Relaxed surfaces of HgTe (P3121)

Miller indices refer to the conventional cell with roughly a = 4.7 Å, c = 10.4 Å. A slab's termination, or an adsorbate's site, needn't be the most stable one. Unless it was free, the lattice is the bulk crystal's, which may come from another functional.

A (10-10) slab (12 Hg and 12 Te atoms), relaxed in r2SCAN:
24
Lattice="4.6761 0 0 0 10.3895 0 0 0 30.546" pbc="T T F"
Te 1.168 5.323 7.068
Hg 3.086 3.748 8.107
Te 4.665 1.812 9.104
Hg 1.08 6.858 9.25
Hg 2.996 0.102 10.349
Te 3.483 5.204 11.225
Te 1.14 8.708 11.185
Hg 0.685 3.359 11.897
Te 2.367 1.711 13.239
Hg 3.242 6.938 13.285
Hg 0.695 -0.001 14.499
Te 1.12 5.18 15.202
Te 3.458 8.672 15.344
Hg 3.033 3.464 16.047
Te 0.029 1.753 17.307
Hg 0.904 6.914 17.261
Hg 3.023 0.104 18.649
Te 1.145 8.648 19.321
Te 3.478 5.144 19.361
Hg 0.658 3.361 20.197
Hg 3.418 6.995 21.296
Te 2.327 1.651 21.442
Hg 0.748 10.105 22.439
Te 3.506 8.529 23.478

A (10-10) slab (12 Hg and 12 Te atoms), relaxed in r2SCAN:
24
Lattice="4.6761 0 0 0 10.3895 0 0 0 30.3707" pbc="T T F"
Te 2.88 6.524 7.107
Hg 3.48 4.072 8.019
Hg 0.404 7.325 8.659
Te 0.087 1.89 8.85
Hg 3.036 0.217 10.132
Te 1.084 8.857 10.834
Te 3.591 5.246 11.134
Hg 0.807 3.461 11.85
Te 2.505 1.75 13.058
Hg 3.469 6.924 13.213
Hg 0.836 10.371 14.2
Te 1.283 5.128 15.181
Te 3.621 8.724 15.19
Hg 3.174 3.481 16.171
Hg 1.131 6.929 17.158
Te 0.167 1.714 17.312
Hg 3.145 0.003 18.52
Te 1.253 8.607 19.237
Te 3.422 4.996 19.537
Hg 0.698 3.246 20.239
Te 2.425 1.573 21.521
Hg 2.742 6.528 21.712
Hg 1.142 9.781 22.352
Te 0.542 7.328 23.264

A (11-20) slab (15 Hg and 15 Te atoms), relaxed in r2SCAN with the first 12 atoms held:
30
Lattice="8.0992 0 0 0 10.3895 0 0 0 27.442" pbc="T T F"
Hg 5.298 0 11.63
Hg 2.801 6.926 11.63
Hg 0 3.463 11.806
Te 2.069 1.732 12.053
Te 6.031 5.195 12.053
Te 4.05 8.658 13.298
Hg 1.248 0 13.968
Hg 6.851 6.926 13.968
Hg 4.05 3.463 14.144
Te 6.118 1.732 14.391
Te 1.981 5.195 14.391
Te 0 8.658 15.636
Te 2.028 1.739 7.343
Te 6.071 5.187 7.343
Hg 0 3.463 7.507
Hg 1.048 0.18 9.295
Hg 7.051 6.746 9.295
Hg 4.05 3.463 9.43
Te 6.049 1.669 9.665
Te 2.05 5.257 9.665
Te 0 8.658 10.885
Hg 2.93 7.029 16.128
Hg 5.169 10.287 16.128
Hg 0 3.463 16.648
Te 2.027 1.724 16.85
Te 6.072 5.202 16.85
Te 4.05 8.658 17.956
Hg 7.053 7.038 18.537
Hg 1.046 10.278 18.537
Te 0 8.658 20.359

A (10-12) slab (15 Hg and 15 Te atoms), relaxed in r2SCAN:
30
Lattice="4.6761 0 0 0 13.1734 0 0 0 28.0307" pbc="T T F"
Te 3.687 5.608 6.331
Hg 0.712 7.508 7.165
Te 2.444 9.507 7.586
Hg 0.862 11.662 7.894
Te 3.604 0.352 8.042
Hg 0.168 4.072 8.148
Te 1.263 2.949 10.294
Hg 3.428 0.377 10.728
Hg 3.073 9.12 10.846
Hg 2.983 4.941 10.93
Te 0.063 6.995 10.852
Te 1.185 10.999 11.323
Te 3.493 0.557 13.424
Hg 0.706 2.433 13.948
Te 2.385 4.58 14.015
Hg 0.952 11.167 14.015
Hg 0.706 6.727 14.082
Te 3.493 8.603 14.607
Te 1.185 11.334 16.708
Hg 2.983 4.219 17.1
Hg 3.073 0.04 17.185
Te 0.063 2.165 17.178
Hg 3.428 8.783 17.302
Te 1.263 6.211 17.736
Hg 0.168 5.088 19.883
Te 3.604 8.808 19.989
Hg 0.862 10.672 20.137
Te 2.444 12.826 20.445
Hg 0.712 1.652 20.866
Te 3.687 3.552 21.699

A (11-22) slab (15 Hg and 15 Te atoms), relaxed in r2SCAN with the first 12 atoms held:
30
Lattice="8.0992 0 0 0 11.3933 0 0 0 24.6341" pbc="T T F"
Hg 5.298 10.138 10.298
Te 1.981 4.268 10.683
Hg 6.851 6.02 11.008
Te 4.05 7.874 11.108
Te 2.069 0.15 11.394
Hg 0 1.83 11.88
Hg 1.248 9.178 12.43
Te 6.031 3.308 12.815
Hg 2.801 5.061 13.14
Te 0 6.915 13.24
Te 6.118 10.584 13.526
Hg 4.05 0.871 14.012
Te 2.033 2.148 7.089
Hg 0.939 11.238 7.917
Hg 8.086 3.605 7.991
Te 7.936 8.793 8.103
Te 6.026 5.194 8.579
Te 6.046 1.042 9.146
Hg 1.978 7.99 9.43
Hg 4.031 2.77 9.722
Hg 5.198 8.189 14.344
Te 1.878 2.323 14.785
Te 4.137 5.928 15.342
Hg 6.419 2.831 15.414
Te 2.075 9.611 15.685
Hg 0.22 11.332 16.555
Hg 1.755 3.723 17.073
Hg 1.76 7.404 17.158
Te 6.767 1.741 17.799
Te 1.272 5.512 18.953
